Relaxed structures from a DFT study of TaCl5 adsorbed on amorphous SiO2 with 4.1 OH per nm²

They can include metastable forms and reference structures, such as a clean host or a free molecule. Learned potentials proposed many of the starting structures, and made any amorphous part.

A slab (Cl5H12O60Si29Ta), relaxed in r2SCAN+rVV10 with the first 34 atoms held:
107
Lattice="12.0481 0 0 -0.1842 12.0409 0 0 0 32" pbc="T T F"
H 6.495 8.504 5
H 1.397 2.37 5.221
H 5.891 4.253 5.189
H 11.44 11.547 5.236
O 0.269 11.591 5.618
O 0.771 2.226 5.933
O 8.161 3.645 6.092
H 10.633 4.226 6.212
Si 6.606 3.958 6.436
Si 6.571 8.685 6.449
Si 0.771 0.764 6.654
O 7.192 10.182 6.744
H 2.94 4.14 6.884
Si 9.444 3.98 7.027
O 5.941 2.668 7.147
O 7.549 7.546 7.092
O 5.076 8.57 7.086
O 2.237 0.405 7.21
O 6.488 5.182 7.481
O 9.145 0.083 7.704
O 11.695 0.874 7.784
O 9.067 5.368 7.81
O 3.884 10.753 7.875
O 9.703 2.679 7.951
Si 7.654 6.183 7.968
Si 7.948 10.878 8
Si 3.326 0.06 8.346
Si 10.2 1.178 8.301
Si 4.285 9.267 8.312
O 8.806 9.659 8.647
O 2.967 8.441 8.835
O 6.863 11.426 9.101
O 5.329 9.28 9.562
O 2.308 11.819 9.685
Si 3.008 4.296 8.331
O 3 5.891 8.463
O 4.473 1.165 8.663
Si 5.362 2.519 8.666
O 4.381 3.75 8.986
O 1.804 3.588 9.156
O 7.308 6.43 9.528
Si 2.848 7.021 9.576
O 6.533 2.643 9.8
O 10.341 1.089 9.903
Si 9.202 9.474 10.214
O 1.409 6.791 10.293
O 10.691 9.985 10.494
O 11.731 3.266 10.554
O 4.137 7.028 10.575
Si 1.3 3.306 10.673
O 8.995 7.961 10.716
Si 7.105 11.484 10.706
O 9.051 3.171 10.798
Si 10.462 2.346 10.929
Si 4.958 8.402 10.913
O 7.934 0.868 11.043
Si 7.608 2.444 10.998
Si 7.647 7.087 10.956
Si 2.016 0.28 11.144
O 8.193 10.371 11.102
O 1.955 1.913 11.22
O 0.343 11.774 11.367
O 6.404 7.998 11.499
O 1.694 4.569 11.646
O 5.871 11.295 11.736
Si 1.181 6.116 11.757
O 3.96 9.255 11.849
Si 11.438 10.563 11.806
O 7.93 6.018 12.128
O 0.242 9.299 12.347
O 2.774 11.624 12.269
O 10.751 1.8 12.411
O 11.717 6.137 12.361
O 7.111 2.777 12.514
O 1.966 7.162 12.736
O 10.385 11.21 12.876
Si 3.367 10.275 12.96
Si 1.175 8.453 13.372
Si 5.955 11.248 13.389
Si 10.323 0.672 13.49
H 8.03 10.41 13.595
Si 8.262 6.369 13.686
O 9.698 7.133 13.734
O 8.751 0.961 13.761
Si 7.381 1.813 13.806
O 6.216 0.723 13.932
Si 11.21 6.603 13.853
O 2.281 9.5 13.887
O 7.128 10.242 13.888
O 4.572 10.662 13.945
H 7.017 8.175 14.229
O 7.12 7.229 14.406
O 0.145 7.771 14.43
O 8.45 4.94 14.468
O 11.185 0.764 14.84
H 7.651 3.737 14.893
H 9.296 4.852 14.946
O 11.159 5.33 14.865
O 7.321 2.799 15.122
H 10.864 1.34 15.548
H 11.858 5.15 15.495
Cl 7.982 0.242 16.763
Cl 9.788 2.965 16.872
Cl 5.229 1.973 17.226
Ta 7.474 2.443 17.326
Cl 7.072 4.724 17.416
Cl 7.761 2.177 19.551

A slab (Cl5H12O60Si29Ta), relaxed in r2SCAN+rVV10 with the first 34 atoms held:
107
Lattice="12.0481 0 0 -0.1842 12.0409 0 0 0 32" pbc="T T F"
H 6.495 8.504 5
H 1.397 2.37 5.221
H 5.891 4.253 5.189
H 11.44 11.547 5.236
O 0.269 11.591 5.618
O 0.771 2.226 5.933
O 8.161 3.645 6.092
H 10.633 4.226 6.212
Si 6.606 3.958 6.436
Si 6.571 8.685 6.449
Si 0.771 0.764 6.654
O 7.192 10.182 6.744
H 2.94 4.14 6.884
Si 9.444 3.98 7.027
O 5.941 2.668 7.147
O 7.549 7.546 7.092
O 5.076 8.57 7.086
O 2.237 0.405 7.21
O 6.488 5.182 7.481
O 9.145 0.083 7.704
O 11.695 0.874 7.784
O 9.067 5.368 7.81
O 3.884 10.753 7.875
O 9.703 2.679 7.951
Si 7.654 6.183 7.968
Si 7.948 10.878 8
Si 3.326 0.06 8.346
Si 10.2 1.178 8.301
Si 4.285 9.267 8.312
O 8.806 9.659 8.647
O 2.967 8.441 8.835
O 6.863 11.426 9.101
O 5.329 9.28 9.562
O 2.308 11.819 9.685
Si 3.012 4.289 8.33
O 2.989 5.883 8.476
O 4.47 1.166 8.659
Si 5.366 2.515 8.669
O 4.386 3.75 8.989
O 1.806 3.563 9.137
O 7.316 6.417 9.535
Si 2.841 7.025 9.577
O 6.527 2.618 9.813
O 10.351 1.093 9.902
Si 9.197 9.466 10.214
O 1.394 6.823 10.285
O 11.727 3.278 10.541
O 10.686 9.983 10.495
O 4.128 7.028 10.58
Si 1.295 3.307 10.655
O 8.997 7.953 10.713
Si 7.109 11.485 10.705
O 9.043 3.178 10.768
Si 10.453 2.363 10.912
Si 4.958 8.401 10.911
O 7.967 0.855 11.043
Si 7.613 2.429 11.008
Si 7.651 7.078 10.964
Si 2.006 0.281 11.142
O 8.178 10.353 11.1
O 1.946 1.916 11.218
O 0.329 11.784 11.37
O 6.402 7.992 11.492
O 1.692 4.589 11.599
Si 1.168 6.13 11.739
O 5.865 11.316 11.725
O 3.965 9.257 11.85
Si 11.424 10.57 11.807
O 7.93 6.038 12.164
O 11.706 6.144 12.346
O 2.76 11.622 12.27
O 10.728 1.835 12.404
O 0.239 9.317 12.356
O 7.144 2.755 12.522
O 1.959 7.161 12.731
O 10.343 11.214 12.855
Si 3.368 10.277 12.959
Si 1.17 8.456 13.371
Si 5.96 11.267 13.376
Si 10.33 0.684 13.471
Cl 4.472 4.583 13.454
H 8.024 10.395 13.518
Si 8.235 6.442 13.723
O 9.692 7.18 13.75
O 8.787 0.977 13.848
Si 11.189 6.609 13.838
O 6.254 0.718 13.947
Si 7.402 1.851 13.877
O 2.288 9.491 13.887
O 7.133 10.243 13.855
O 4.575 10.68 13.937
H 7.016 8.306 14.142
O 7.095 7.366 14.367
O 0.135 7.77 14.419
Cl 1.638 3.314 14.601
O 8.366 5.086 14.617
O 11.316 0.734 14.747
O 11.119 5.324 14.838
H 11.902 4.76 14.923
H 9.276 4.927 14.921
H 11.664 1.573 15.052
H 7.542 3.701 15.066
O 7.254 2.771 15.174
Ta 3.629 4.305 15.518
Cl 2.247 5.906 16.368
Cl 4.033 2.341 16.543
Cl 5.399 5.313 16.543
